Relaxed surfaces of CsAlAs2S5 (P1)

Miller indices refer to the conventional cell with roughly a = 6.5 Å, b = 6.8 Å, c = 6.3 Å, alpha = 105.9°, beta = 94.0°, gamma = 104.0°. A slab's termination, or an adsorbate's site, needn't be the most stable one. Unless it was free, the lattice is the bulk crystal's, which may come from another functional.

A (11-1) slab (3 Al, 6 As, 3 Cs and 15 S atoms), relaxed in r2SCAN with the first 9 atoms held:
27
Lattice="7.8581 0 0 -1.7068 8.4795 0 0 0 27.3309" pbc="T T F"
As 3.042 0.999 11.997
S 5.101 5.05 12.002
S -0.427 2.25 12.585
S -0.138 7.984 12.935
Al 5.58 3.316 13.351
Cs 1.632 4.93 13.528
As 7.628 0.464 13.944
S 3.918 1.879 13.879
S 6.228 4.24 15.334
As 0.617 4.664 8.26
S 0.601 6.943 8.369
S 6.474 3.678 8.597
S 4.205 6.089 8.794
Cs 7.641 0.456 9.648
Al 2.251 6.519 9.839
As 4.642 4.205 9.914
S 1.498 4.431 10.32
S 2.875 7.901 11.517
S 0.685 1.503 15.793
S 1.303 7.119 15.777
As 4.769 5.929 15.898
Al -0.291 8.183 16.947
S 3.362 4.83 17.34
Cs 5.217 1.406 17.353
S 5.892 6.826 17.616
As 1.341 5.938 17.666
S 0.987 7.955 18.845

A (1-32) slab (5 Al, 10 As, 5 Cs and 25 S atoms), relaxed in r2SCAN with the first 23 atoms held:
45
Lattice="8.7327 0 0 -3.594 14.145 0 0 0 28.6143" pbc="T T F"
Cs -0.484 8.957 12.114
S 5.522 11.332 12.149
As 6.483 2.906 12.209
Al 3.284 10.959 12.238
S 5.742 5.047 12.297
S 2.365 13.033 12.478
As 3.367 7.679 13.936
S -0.425 12.093 13.966
S 2.678 9.82 14.093
Cs 2.689 3.799 14.167
S -0.039 6.173 14.202
Al 6.457 5.8 14.292
As -2.672 11.892 14.263
S -3.413 14.033 14.351
S 5.537 7.874 14.532
As 6.54 2.521 15.989
S 2.748 6.934 16.02
S 5.85 4.662 16.147
Cs 2.267 12.785 16.221
Al 0.896 0.641 16.346
S 3.134 1.014 16.256
As 0.501 6.733 16.317
S -0.24 8.874 16.405
S 1.97 1.676 9.054
Cs 4.303 13.603 9.614
As 0.876 3.505 9.861
S 5.77 2.408 10.107
S 2.594 10.202 10.34
Al 3.555 2.28 10.555
S 2.715 4.371 10.796
S -0.03 2.714 11.866
As 0.18 13.044 11.95
S 3.335 1.045 12.461
S -0.049 2.7 16.641
S 3.213 10.117 17.432
As -2.283 11.39 17.937
Al 1.04 9.708 18.106
S 5.798 1.907 18.178
S -3.094 13.516 18.196
As 3.713 1.254 18.331
Cs 5.298 7.424 18.347
S -0.135 11.631 18.642
As 3.32 10.782 19.577
S 5.622 10.488 19.921
S 1.955 8.988 20.103

A (01-1) slab (6 Al, 12 As, 6 Cs and 30 S atoms), relaxed in r2SCAN with the first 22 atoms held:
54
Lattice="7.8581 0 0 3.3576 12.3413 0 0 0 32.0752" pbc="T T F"
As 7.628 2.954 12.548
As 9.307 9.124 12.548
S 8.486 4.862 13.422
S 10.165 11.033 13.422
Cs 5.017 5.709 14.697
Cs 6.696 11.88 14.697
S 2.959 3.017 15.608
Al 8.965 4.33 15.553
S 4.637 9.188 15.608
Al 10.644 10.5 15.553
As 6.427 1.671 15.917
As 8.106 7.841 15.917
S 0.077 0.11 16.543
S 1.756 6.28 16.543
S 7.304 3.524 16.856
S 8.982 9.695 16.856
S 4.955 1.073 17.578
S 6.633 7.244 17.578
As 3.155 2.451 17.78
As 4.834 8.622 17.78
S 4.014 4.359 18.653
S 5.692 10.53 18.653
S 6.189 12.092 9.046
Cs 7.303 0.263 9.362
Cs 9.494 6.249 9.646
S 5.908 7.015 9.931
S 7.316 3.709 10.371
S 9.024 9.761 10.367
As 3.072 1.78 10.497
Al 5.532 4.994 10.744
As 4.61 8.826 10.685
Al 7.228 11.123 10.73
S 3.775 4.254 11.616
S 4.634 0.709 11.685
S 1.387 1.42 12.092
S 5.941 9.86 12.12
S 3.301 7.772 12.194
Cs 8.587 5.319 19.675
Cs 9.852 11.596 20.488
S 6.509 2.904 20.7
Al 4.536 3.976 20.826
Al 6.028 9.887 20.872
S 7.745 8.381 21.038
As 1.972 1.29 21.334
As 3.197 7.41 21.577
S 4.927 5.963 21.858
S 6.603 11.834 21.932
S 4.223 9.34 22.072
S 3.151 2.95 22.227
As 6.982 3.175 22.895
S 8.462 5.008 22.945
S 0.499 1.373 23.124
As 7.763 7.257 23.101
S 2.079 7.615 23.584

A (1-11) slab (6 Al, 12 As, 6 Cs and 30 S atoms), relaxed in r2SCAN with the first 20 atoms held:
54
Lattice="8.2039 0 0 -2.8519 14.7768 0 0 0 28.9358" pbc="T T F"
Al 5.438 6.996 12.375
Al -0.09 14.384 12.375
S 3.936 5.571 13.305
S -1.592 12.959 13.305
S 3.602 1.071 13.878
S 6.278 8.459 13.878
As 2.022 2.575 14.446
As 4.698 9.963 14.446
S 6.446 3.54 14.633
S 0.918 10.928 14.633
Cs 0.822 6.294 14.996
Cs 3.498 13.683 14.996
As 4.863 5.026 15.285
As -0.665 12.414 15.285
S 0.829 1.403 15.965
S 3.505 8.792 15.965
S 3.169 3.726 16.072
S 5.845 11.114 16.072
Al 7.275 2.73 16.561
Al 1.747 10.118 16.561
S 7.606 2.126 9.092
S 4.181 13.397 9.117
S 1.343 4.986 9.409
S 2.317 10.203 9.389
As 6.185 0.564 9.977
As 0.144 6.599 10.058
Al 2.63 12.244 10.106
Cs 4.366 3.711 10.368
S 2.078 0.53 10.454
S 4.533 7.842 10.492
Cs -1.064 10.438 10.844
As 0.558 2.135 11.037
As 2.942 9.186 11.38
S 7.108 5.624 11.742
S 1.24 7.873 11.844
S 1.73 13.086 11.883
S 7.108 0.82 12.003
S 0.175 8.742 17.433
S 0.069 4.341 17.837
S 5.975 1.478 17.911
As 0.871 13.331 18.112
S 2.296 11.604 18.24
S -1.337 12.675 18.644
As 6.572 5.144 19.003
S 2.816 7.036 19.013
Cs 5.325 9.395 19.129
As 1.073 8.163 19.468
Cs 3.026 3.755 19.622
Al -1.094 14.411 19.907
As 6.573 1.491 20.098
S 1.076 14.351 20.176
S -0.688 6.737 20.268
S 0.681 1.406 20.476
S 6.416 3.611 20.792
